Relaxed crystal structures

Sr4BiAsO (I4mm), relaxed in r2SCAN:
{"group": "I4mm", "cell": {"a": 4.911, "c": 17.359}, "sites": [["Sr", "2a", 0, 0, 0], ["Sr", "2a", 0, 0, 0.352], ["Sr", "4b", 0, 0.5, 0.1582], ["Bi", "2a", 0, 0, 0.8034], ["As", "2a", 0, 0, 0.5316], ["O", "2a", 0, 0, 0.1421]]}
